Relaxed structures: Pnma IrSi(101) on F-43m InAs(110)

4 cells of IrSi(101) on 4 of InAs(110), with [11-1] along [1-10]; the film is strained by +0.8% and −4.0% in the plane and +1.9% along its normal. The learned potential PET-MAD placed the film on the substrate, for up to three pairs of terminations. DFT then relaxed up to 6 Å on each side of the interface, with the rest of the substrate held and the rest of the film rigid, and the same atoms of each slab alone.

The interface (44 As, 44 In, 48 Ir and 48 Si atoms), relaxed in r2SCAN+rVV10:
184
Lattice="-8.6093 0 0 -4.3047 -12.1754 0 0 0 48" pbc="T T F"
As -10.756 -10.453 6.538
As -6.452 -10.453 6.538
As -6.452 -4.366 6.538
As -2.147 -4.366 6.538
In -8.607 -11.742 7.27
In -4.302 -11.742 7.27
In -8.607 -5.654 7.27
In -4.302 -5.654 7.27
In -10.752 -9.142 8.849
In -6.447 -9.142 8.849
In -6.447 -3.054 8.849
In -2.143 -3.054 8.849
As -8.6 -7.621 8.972
As -4.296 -7.621 8.972
As -8.6 -1.533 8.972
As -4.296 -1.533 8.972
In -8.606 -12.154 11.124
In -4.301 -12.154 11.124
As -10.758 -10.622 11.065
As -6.453 -10.622 11.065
In -8.606 -6.067 11.124
In -4.301 -6.067 11.124
As -6.453 -4.535 11.065
As -2.148 -4.535 11.065
In -10.762 -9.132 13.241
In -6.457 -9.132 13.241
As -8.609 -7.61 13.241
As -4.305 -7.61 13.241
In -6.457 -3.044 13.241
In -2.152 -3.044 13.241
As -8.609 -1.522 13.241
As -4.305 -1.522 13.241
As -10.762 -10.653 15.394
As -6.457 -10.653 15.394
In -8.609 -6.088 15.394
In -4.305 -6.088 15.394
As -6.457 -4.566 15.394
As -2.152 -4.566 15.394
In -4.305 0 15.394
In 0 0 15.394
In -10.762 -9.132 17.546
In -6.457 -9.132 17.546
As -8.609 -7.61 17.546
As -4.305 -7.61 17.546
In -6.457 -3.044 17.546
In -2.152 -3.044 17.546
As -8.609 -1.522 17.546
As -4.305 -1.522 17.546
As -10.762 -10.653 19.698
As -6.457 -10.653 19.698
In -8.609 -6.088 19.698
In -4.305 -6.088 19.698
As -6.457 -4.566 19.698
As -2.152 -4.566 19.698
In -4.305 0 19.698
In 0 0 19.698
In -10.762 -9.132 21.851
In -6.457 -9.132 21.851
As -8.609 -7.61 21.851
As -4.305 -7.61 21.851
In -6.457 -3.044 21.851
In -2.152 -3.044 21.851
As -8.609 -1.522 21.851
As -4.305 -1.522 21.851
In -12.883 -12.137 23.964
In -8.559 -12.11 23.951
As -10.721 -10.624 24.039
As -6.41 -10.608 24.038
In -8.642 -6.067 23.972
In -4.384 -6.102 24.001
As -2.219 -4.612 23.969
As -6.515 -4.537 24.034
As -4.409 -1.591 25.973
As -8.579 -7.519 26.15
In -2.252 -3.117 26.121
As -8.771 -1.506 26.058
In -10.701 -9.105 26.214
In -6.459 -9.065 26.195
As -4.251 -7.588 26.165
In -6.6 -3.027 26.223
In -0.927 -0.022 28.089
In -7.587 -6.191 28.204
In -3.633 -5.984 28.192
As -11.705 -10.516 28.316
As -7.42 -10.455 28.297
As -9.791 -4.287 28.327
In -4.487 -0.538 28.324
As -5.762 -4.332 28.353
Si -10.457 -8.94 30.044
Si -7.026 0.001 30.027
Si -9.558 -6.165 30.132
Si -8.565 -2.848 30.077
Si -5.325 -7.849 30.421
Si -6.196 -10.753 30.504
Ir -3.116 -6.989 30.633
Ir -8.431 -9.905 30.695
Ir -4.039 -9.81 30.661
Ir -6.442 -3.904 30.714
Si -2.746 -1.778 30.652
Ir -0.616 -0.628 30.665
Ir -7.454 -6.992 30.76
Ir -2.029 -4.099 30.779
Ir -4.985 -0.747 30.841
Si -4.261 -4.748 30.97
Ir -7.045 -12.111 32.421
Ir -5.203 -6.349 32.418
Ir -11.447 -11.997 32.456
Ir -6.124 -9.182 32.451
Ir -10.467 -9.149 32.485
Ir -9.503 -6.251 32.518
Ir -8.334 -3.038 32.467
Ir -3.932 -2.892 32.473
Si -9.236 -11.233 32.623
Si -7.341 -5.229 32.603
Si -6.178 -2.079 32.569
Si -8.294 -8.276 32.67
Si -4.016 -9.986 33.182
Si -3.054 -6.987 33.231
Si -0.662 -0.845 33.227
Si -1.867 -3.935 33.254
Si -4.239 -4.691 34.108
Si -6.237 -10.787 34.246
Si -3 -1.592 34.232
Si -5.253 -7.807 34.276
Si -9.554 -9.54 34.726
Si -8.507 -6.514 34.719
Si -7.334 -3.449 34.695
Si -6.271 -0.36 34.681
Ir -8.406 -11.632 34.927
Ir -6.353 -5.614 34.909
Ir -2.114 -5.602 34.934
Ir -5.226 -2.444 34.913
Ir -4.133 -11.597 34.975
Ir -7.392 -8.665 34.95
Ir -3.13 -8.639 34.967
Ir -0.93 -2.512 34.952
Ir -10.499 -10.826 36.644
Ir -9.423 -7.782 36.644
Ir -8.347 -4.739 36.644
Ir -7.27 -1.695 36.644
Ir -6.218 -10.829 36.688
Ir -5.142 -7.785 36.688
Ir -4.066 -4.741 36.688
Ir -2.99 -1.697 36.688
Si -4.077 -9.901 36.918
Si -3.001 -6.857 36.918
Si -1.925 -3.813 36.918
Si -0.849 -0.77 36.918
Si -8.393 -11.685 37.422
Si -7.317 -8.641 37.422
Si -6.241 -5.597 37.422
Si -5.165 -2.553 37.422
Si -9.587 -9.426 38.403
Si -8.511 -6.382 38.403
Si -7.435 -3.338 38.403
Si -6.359 -0.294 38.403
Si -5.307 -11.214 38.999
Si -4.231 -8.17 38.999
Si -3.154 -5.126 38.999
Si -2.078 -2.082 38.999
Ir -11.711 -10.331 39.109
Ir -10.635 -7.288 39.109
Ir -9.559 -4.244 39.109
Ir -8.482 -1.2 39.109
Ir -7.506 -10.278 39.164
Ir -6.43 -7.234 39.164
Ir -5.354 -4.19 39.164
Ir -4.278 -1.146 39.164
Ir -5.228 -9.476 40.739
Ir -4.152 -6.432 40.739
Ir -3.076 -3.388 40.739
Ir -2 -0.345 40.739
Ir -9.588 -9.434 40.877
Ir -8.511 -6.39 40.877
Ir -7.435 -3.346 40.877
Ir -6.359 -0.303 40.877
Si -8.434 -11.608 41.095
Si -7.358 -8.564 41.095
Si -6.282 -5.52 41.095
Si -5.206 -2.476 41.095
Si -11.777 -10.358 41.504
Si -10.701 -7.315 41.504
Si -9.625 -4.271 41.504
Si -8.548 -1.227 41.504

The strained slab of Pnma IrSi(101) alone (48 Ir and 48 Si atoms), relaxed in r2SCAN+rVV10:
96
Lattice="-8.6093 0 0 -4.3047 -12.1754 0 0 0 25.6" pbc="T T F"
Si -10.296 -9.036 7.073
Si -9.347 -6.143 7.058
Si -8.475 -2.933 7.105
Si -11.263 -11.994 7.16
Si -6.125 -10.752 7.438
Si -5.18 -7.825 7.387
Si -4.207 -4.855 7.442
Ir -3.88 -9.884 7.686
Ir -2.951 -7.026 7.667
Ir -1.949 -4.169 7.718
Si -2.74 -1.794 7.745
Ir -0.578 -0.632 7.75
Ir -7.306 -6.971 7.839
Ir -6.365 -3.968 7.844
Ir -8.257 -9.861 7.874
Ir -4.953 -0.775 8.018
Ir -6.973 -12 9.443
Ir -5.977 -9.057 9.443
Ir -5.05 -6.188 9.412
Ir -4.042 -3.211 9.376
Ir -11.445 -11.975 9.545
Ir -10.42 -9.046 9.526
Ir -9.432 -6.157 9.508
Ir -8.434 -3.07 9.465
Si -6.205 -2.123 9.54
Si -9.214 -11.195 9.634
Si -7.249 -5.217 9.616
Si -8.202 -8.222 9.666
Si -3.944 -9.944 10.213
Si -2.962 -6.957 10.162
Si -1.923 -3.961 10.172
Si -0.66 -0.851 10.233
Si -3.086 -1.63 11.078
Si -4.167 -4.718 11.215
Si -6.199 -10.713 11.257
Si -5.19 -7.705 11.272
Si -9.508 -9.5 11.736
Si -8.472 -6.471 11.721
Si -7.413 -3.416 11.684
Si -6.239 -0.378 11.705
Ir -8.395 -11.603 11.919
Ir -7.339 -8.589 11.943
Ir -6.315 -5.551 11.918
Ir -1.024 -2.555 11.926
Ir -5.25 -2.527 11.889
Ir -4.122 -11.577 12.004
Ir -3.078 -8.535 11.998
Ir -2.071 -5.586 11.967
Ir -10.486 -10.801 13.647
Ir -9.41 -7.757 13.647
Ir -8.334 -4.713 13.647
Ir -7.258 -1.669 13.647
Ir -6.205 -10.803 13.69
Ir -5.129 -7.76 13.69
Ir -4.053 -4.716 13.69
Ir -2.977 -1.672 13.69
Si -4.064 -9.876 13.92
Si -2.988 -6.832 13.92
Si -1.912 -3.788 13.92
Si -0.836 -0.744 13.92
Si -8.38 -11.66 14.424
Si -7.304 -8.616 14.424
Si -6.228 -5.572 14.424
Si -5.152 -2.528 14.424
Si -9.575 -9.4 15.406
Si -8.498 -6.356 15.406
Si -7.422 -3.312 15.406
Si -6.346 -0.269 15.406
Si -5.294 -11.189 16.001
Si -4.218 -8.145 16.001
Si -3.142 -5.101 16.001
Si -2.065 -2.057 16.001
Ir -11.698 -10.306 16.111
Ir -10.622 -7.262 16.111
Ir -9.546 -4.218 16.111
Ir -8.47 -1.175 16.111
Ir -7.494 -10.253 16.166
Ir -6.417 -7.209 16.166
Ir -5.341 -4.165 16.166
Ir -4.265 -1.121 16.166
Ir -5.215 -9.451 17.741
Ir -4.139 -6.407 17.741
Ir -3.063 -3.363 17.741
Ir -1.987 -0.319 17.741
Ir -9.575 -9.409 17.88
Ir -8.499 -6.365 17.88
Ir -7.423 -3.321 17.88
Ir -6.346 -0.277 17.88
Si -8.422 -11.583 18.098
Si -7.346 -8.539 18.098
Si -6.269 -5.495 18.098
Si -5.193 -2.451 18.098
Si -11.764 -10.333 18.506
Si -10.688 -7.289 18.506
Si -9.612 -4.245 18.506
Si -8.536 -1.202 18.506
